Relaxed crystal structures

ZnAl2Se2S2 (C2), relaxed in r2SCAN:
{"group": "C2", "cell": {"a": 7.628, "b": 10.602, "c": 5.439, "beta": 134.18}, "sites": [["Zn", "2a", 0, 0, 0], ["Al", "2a", 0, 0.4998, 0], ["Al", "2b", 0, 0.7402, 0.5], ["Se", "4c", 0.2345, 0.3641, 0.4903], ["S", "4c", 0.2372, 0.624, 0.9884]]}

CuHg2AlS4 (I-42m), relaxed in r2SCAN:
{"group": "I-42m", "cell": {"a": 5.537, "c": 11.424}, "sites": [["Cu", "2a", 0, 0, 0], ["Al", "2b", 0, 0, 0.5], ["Hg", "4d", 0, 0.5, 0.25], ["S", "8i", 0.2535, 0.2535, 0.1057]]}
